Relaxed structures: Cu6Sn5 with Ag on 6 of 12 Cu sites and Zn on 5 of 10 Sn sites

The cell and atoms relaxed within their starting symmetry. The learned potential PET-MAD chose the sites of any additives.

The crystal (Ag6Cu6Sn5Zn5), relaxed in r2SCAN:
22
Lattice="6.7438 0.2768 -0.0019 2.9067 6.0628 0.19 1.3075 1.1622 9.6974" pbc="T T T"
Zn 5.748 4.964 0.754
Cu 2.07 1.22 1.14
Sn 8.343 4.092 1.431
Sn 6.287 1.667 2.003
Cu 3.937 5.288 2.48
Ag 3.758 2.655 2.826
Cu 6.158 4.042 3.082
Zn 5.867 6.382 3.781
Ag 8.429 5.285 3.996
Ag 7.255 1.279 4.651
Zn 4.319 4.429 4.799
Ag 2.676 2.398 5.528
Zn 6.829 3.893 5.506
Sn 7.803 6.767 6.401
Cu 4.844 3.29 6.925
Zn 4.264 5.693 7.098
Cu 7.114 2.141 7.254
Ag 6.632 4.872 8.129
Sn 2.536 3.287 8.253
Cu 8.965 6.166 8.738
Sn 5.616 2.58 9.482
Ag 4.65 6.775 9.525
